Relaxed structures: Pd(001) on HfO2(−111) (baddeleyite structure)

The metal film is strained to fit the substrate, and the learned potential PET-MAD placed it. DFT then relaxed the substrate's upper half and the film's two nearest planes, with the rest of the film rigid.

The substrate's slab alone (36 Hf and 72 O atoms), relaxed in r2SCAN+rVV10:
108
Lattice="-3.4801 6.5133 0 -16.6262 -6.5133 0 0 0 27.4366" pbc="T T F"
O -14.924 -4.924 5.5
O -11.701 1.589 5.5
O -4.999 1.589 5.5
O -11.975 -4.071 5.941
O -8.753 2.442 5.941
O -2.051 2.442 5.941
O -13.44 -0.733 6.031
O -6.738 -0.733 6.031
O -3.516 5.781 6.031
Hf -16.68 -5.011 6.378
O -16.533 -2.896 6.38
O -9.831 -2.896 6.38
Hf -13.458 1.502 6.378
Hf -6.756 1.502 6.378
O -6.609 3.618 6.38
Hf -18.523 -2.125 6.647
Hf -11.821 -2.125 6.647
Hf -8.599 4.388 6.647
O -17.16 -0.54 6.684
O -10.458 -0.54 6.684
O -3.756 -0.54 6.684
Hf -13.57 -5 6.936
Hf -15.222 -1.416 6.925
Hf -8.52 -1.416 6.925
Hf -10.348 1.513 6.936
Hf -3.646 1.513 6.936
Hf -5.298 5.097 6.925
O -13.772 -2.853 7.435
O -10.55 3.661 7.435
O -3.848 3.661 7.435
O -15.055 0.548 7.64
O -8.352 0.548 7.64
O -1.65 0.548 7.64
O -15.509 -5.068 7.983
O -12.287 1.445 7.983
O -5.585 1.445 7.983
O -18.288 -2.422 8.615
O -11.586 -2.422 8.615
O -8.364 4.091 8.615
O -15.507 -1.725 8.985
O -8.805 -1.725 8.985
O -5.583 4.788 8.985
O -13.294 -4.787 9.221
O -10.072 1.727 9.221
O -3.37 1.727 9.221
Hf -13.538 -2.6 9.527
Hf -6.836 -2.6 9.527
Hf -3.614 3.913 9.527
O -13.334 -0.571 9.63
O -6.632 -0.571 9.63
O -3.41 5.942 9.63
Hf -15.278 0.314 9.787
Hf -8.576 0.314 9.787
Hf -1.874 0.314 9.787
Hf -15.268 -5.53 9.957
Hf -12.046 0.984 9.957
Hf -5.344 0.984 9.957
O -17.215 -4.62 10.106
O -13.992 1.893 10.106
O -7.29 1.894 10.106
Hf -17.025 -2.583 10.23
Hf -10.323 -2.583 10.23
Hf -7.101 3.93 10.23
O -17.23 -0.429 10.524
O -10.528 -0.429 10.524
O -3.826 -0.429 10.524
O -15.041 -3.482 10.762
O -11.819 3.031 10.762
O -5.117 3.031 10.762
O -12.264 -2.775 11.138
O -9.042 3.738 11.138
O -2.34 3.738 11.138
O -15.032 -0.135 11.766
O -8.329 -0.135 11.766
O -1.627 -0.135 11.766
O -15.483 -5.76 12.1
O -12.261 0.753 12.1
O -5.559 0.753 12.1
O -16.775 -2.35 12.325
O -10.073 -2.35 12.325
O -6.851 4.163 12.325
Hf -15.319 -3.791 12.814
Hf -16.967 -0.207 12.821
Hf -10.265 -0.206 12.821
Hf -3.563 -0.207 12.821
Hf -12.097 2.723 12.814
Hf -5.395 2.723 12.814
O -13.383 -4.667 13.067
Hf -12.022 -3.08 13.105
O -10.161 1.847 13.067
O -3.459 1.847 13.067
Hf -8.8 3.433 13.105
Hf -2.098 3.433 13.105
O -14.011 -2.311 13.366
O -7.309 -2.311 13.366
Hf -13.858 -0.193 13.368
Hf -7.156 -0.193 13.368
O -4.087 4.203 13.366
Hf -3.934 6.32 13.368
O -17.101 -4.479 13.71
O -13.879 2.035 13.71
O -7.176 2.035 13.71
O -18.569 -1.132 13.814
O -11.867 -1.132 13.814
O -5.165 -1.132 13.814
O -15.615 -0.279 14.253
O -8.912 -0.279 14.253
O -2.21 -0.279 14.253

The strained film alone (72 Pd atoms), relaxed in r2SCAN+rVV10:
72
Lattice="-3.4801 6.5133 0 -16.6262 -6.5133 0 0 0 27.4366" pbc="T T F"
Pd -16.402 -6.41 16.412
Pd -12.901 -4.601 16.412
Pd -15.521 -3.877 16.412
Pd -18.142 -3.154 16.412
Pd -9.399 -2.792 16.412
Pd -12.02 -2.068 16.412
Pd -14.641 -1.344 16.412
Pd -5.898 -0.982 16.412
Pd -17.261 -0.621 16.412
Pd -8.518 -0.259 16.412
Pd -11.139 0.465 16.412
Pd -2.396 0.827 16.412
Pd -13.76 1.189 16.412
Pd -5.017 1.55 16.412
Pd -7.638 2.274 16.412
Pd -10.258 2.998 16.412
Pd -4.136 4.083 16.412
Pd -6.757 4.807 16.412
Pd -14.65 -5.505 18.401
Pd -17.271 -4.781 18.401
Pd -11.149 -3.696 18.401
Pd -13.77 -2.972 18.401
Pd -16.39 -2.248 18.401
Pd -7.647 -1.886 18.401
Pd -19.011 -1.525 18.401
Pd -10.268 -1.163 18.401
Pd -12.889 -0.439 18.401
Pd -4.146 -0.077 18.401
Pd -15.51 0.285 18.401
Pd -6.767 0.646 18.401
Pd -9.388 1.37 18.401
Pd -12.008 2.094 18.401
Pd -3.265 2.456 18.401
Pd -5.886 3.179 18.401
Pd -8.507 3.903 18.401
Pd -5.005 5.712 18.401
Pd -16.399 -6.408 20.397
Pd -12.898 -4.599 20.397
Pd -15.518 -3.875 20.397
Pd -18.139 -3.151 20.397
Pd -9.396 -2.79 20.397
Pd -12.017 -2.066 20.397
Pd -14.638 -1.342 20.397
Pd -5.895 -0.98 20.397
Pd -17.258 -0.618 20.397
Pd -8.516 -0.257 20.397
Pd -11.136 0.467 20.397
Pd -2.394 0.829 20.397
Pd -13.757 1.191 20.397
Pd -5.014 1.553 20.397
Pd -7.635 2.276 20.397
Pd -10.256 3 20.397
Pd -4.134 4.086 20.397
Pd -6.754 4.809 20.397
Pd -14.648 -5.503 22.343
Pd -17.269 -4.78 22.343
Pd -11.147 -3.694 22.343
Pd -13.768 -2.97 22.343
Pd -16.388 -2.247 22.343
Pd -7.646 -1.885 22.343
Pd -19.009 -1.523 22.343
Pd -10.266 -1.161 22.343
Pd -12.887 -0.438 22.343
Pd -4.144 -0.076 22.343
Pd -15.508 0.286 22.343
Pd -6.765 0.648 22.343
Pd -9.386 1.372 22.343
Pd -12.006 2.095 22.343
Pd -3.264 2.457 22.343
Pd -5.884 3.181 22.343
Pd -8.505 3.905 22.343
Pd -5.004 5.714 22.343
